Relaxed crystal structures

LiBaSeF (P4/nmm), relaxed in r2SCANh:
{"group": "P4/nmm", "origin": 2, "cell": {"a": 4.293, "c": 9.332}, "sites": [["Li", "2a", 0.75, 0.25, 0], ["Ba", "2c", 0.25, 0.25, 0.3362], ["Se", "2c", 0.25, 0.25, 0.8436], ["F", "2b", 0.75, 0.25, 0.5]]}

SrCuSeF (P4/nmm), relaxed in r2SCANh:
{"group": "P4/nmm", "origin": 2, "cell": {"a": 4.051, "c": 8.84}, "sites": [["Cu", "2a", 0.75, 0.25, 0], ["Sr", "2c", 0.25, 0.25, 0.3398], ["Se", "2c", 0.25, 0.25, 0.8312], ["F", "2b", 0.75, 0.25, 0.5]]}

SrAgSF (P4/nmm), relaxed in r2SCANh:
{"group": "P4/nmm", "origin": 2, "cell": {"a": 4.066, "c": 9.111}, "sites": [["Ag", "2a", 0.75, 0.25, 0], ["Sr", "2c", 0.25, 0.25, 0.3455], ["S", "2c", 0.25, 0.25, 0.8069], ["F", "2b", 0.75, 0.25, 0.5]]}

LaCuOSe (P4/nmm), relaxed in r2SCANh:
{"group": "P4/nmm", "origin": 2, "cell": {"a": 4.056, "c": 8.826}, "sites": [["Cu", "2a", 0.75, 0.25, 0], ["La", "2c", 0.25, 0.25, 0.3604], ["Se", "2c", 0.25, 0.25, 0.8324], ["O", "2b", 0.75, 0.25, 0.5]]}

LiLaOSe (P4/nmm), relaxed in r2SCANh:
{"group": "P4/nmm", "origin": 2, "cell": {"a": 4.086, "c": 9.082}, "sites": [["Li", "2a", 0.75, 0.25, 0], ["La", "2c", 0.25, 0.25, 0.3664], ["Se", "2c", 0.25, 0.25, 0.831], ["O", "2b", 0.75, 0.25, 0.5]]}

LiThNSe (P4/nmm), relaxed in r2SCANh:
{"group": "P4/nmm", "origin": 2, "cell": {"a": 4.066, "c": 9.139}, "sites": [["Li", "2a", 0.75, 0.25, 0], ["Th", "2c", 0.25, 0.25, 0.3741], ["Se", "2c", 0.25, 0.25, 0.8312], ["N", "2b", 0.75, 0.25, 0.5]]}

LiYOTe (P4/nmm), relaxed in r2SCANh:
{"group": "P4/nmm", "origin": 2, "cell": {"a": 4.033, "c": 9.509}, "sites": [["Li", "2a", 0.75, 0.25, 0], ["Y", "2c", 0.25, 0.25, 0.3911], ["Te", "2c", 0.25, 0.25, 0.8094], ["O", "2b", 0.75, 0.25, 0.5]]}

BaCuSF (P4/nmm), relaxed in r2SCANh:
{"group": "P4/nmm", "origin": 2, "cell": {"a": 4.096, "c": 9.05}, "sites": [["Cu", "2a", 0.75, 0.25, 0], ["Ba", "2c", 0.25, 0.25, 0.3213], ["S", "2c", 0.25, 0.25, 0.8559], ["F", "2b", 0.75, 0.25, 0.5]]}

NaLaOS (P4/nmm), relaxed in r2SCANh:
{"group": "P4/nmm", "origin": 2, "cell": {"a": 4.104, "c": 9.418}, "sites": [["Na", "2a", 0.75, 0.25, 0], ["La", "2c", 0.25, 0.25, 0.3723], ["S", "2c", 0.25, 0.25, 0.8097], ["O", "2b", 0.75, 0.25, 0.5]]}

LiLaOS (P4/nmm), relaxed in r2SCANh:
{"group": "P4/nmm", "origin": 2, "cell": {"a": 4.012, "c": 8.743}, "sites": [["Li", "2a", 0.75, 0.25, 0], ["La", "2c", 0.25, 0.25, 0.3577], ["S", "2c", 0.25, 0.25, 0.8392], ["O", "2b", 0.75, 0.25, 0.5]]}

LiPbOBr (P4/nmm), relaxed in r2SCAN:
{"group": "P4/nmm", "origin": 2, "cell": {"a": 4.094, "c": 11.191}, "sites": [["Li", "2a", 0.75, 0.25, 0], ["Pb", "2c", 0.25, 0.25, 0.3975], ["Br", "2c", 0.25, 0.25, 0.876], ["O", "2b", 0.75, 0.25, 0.5]]}

LaAgOS (P4/nmm), relaxed in r2SCANh:
{"group": "P4/nmm", "origin": 2, "cell": {"a": 4.068, "c": 9.101}, "sites": [["Ag", "2a", 0.75, 0.25, 0], ["La", "2c", 0.25, 0.25, 0.3653], ["S", "2c", 0.25, 0.25, 0.8083], ["O", "2b", 0.75, 0.25, 0.5]]}

LiThNSe (R-3m), relaxed in r2SCANh:
{"group": "R-3m", "cell": {"a": 4.071, "c": 31.894}, "sites": [["Th", "6c", 0, 0, 0.3787], ["N", "6c", 0, 0, 0.305], ["Se", "6c", 0, 0, 0.1124], ["Li", "6c", 0, 0, 0.1943]]}

LiThNSe (R-3m), relaxed in r2SCANh:
{"group": "R-3m", "cell": {"a": 4.069, "c": 63.838}, "sites": [["Se", "3a", 0, 0, 0], ["Se", "3b", 0, 0, 0.5], ["Se", "6c", 0, 0, 0.1121], ["Th", "6c", 0, 0, 0.3666], ["Th", "6c", 0, 0, 0.2547], ["N", "6c", 0, 0, 0.2915], ["N", "6c", 0, 0, 0.4034], ["Li", "6c", 0, 0, 0.4589], ["Li", "6c", 0, 0, 0.1527]]}
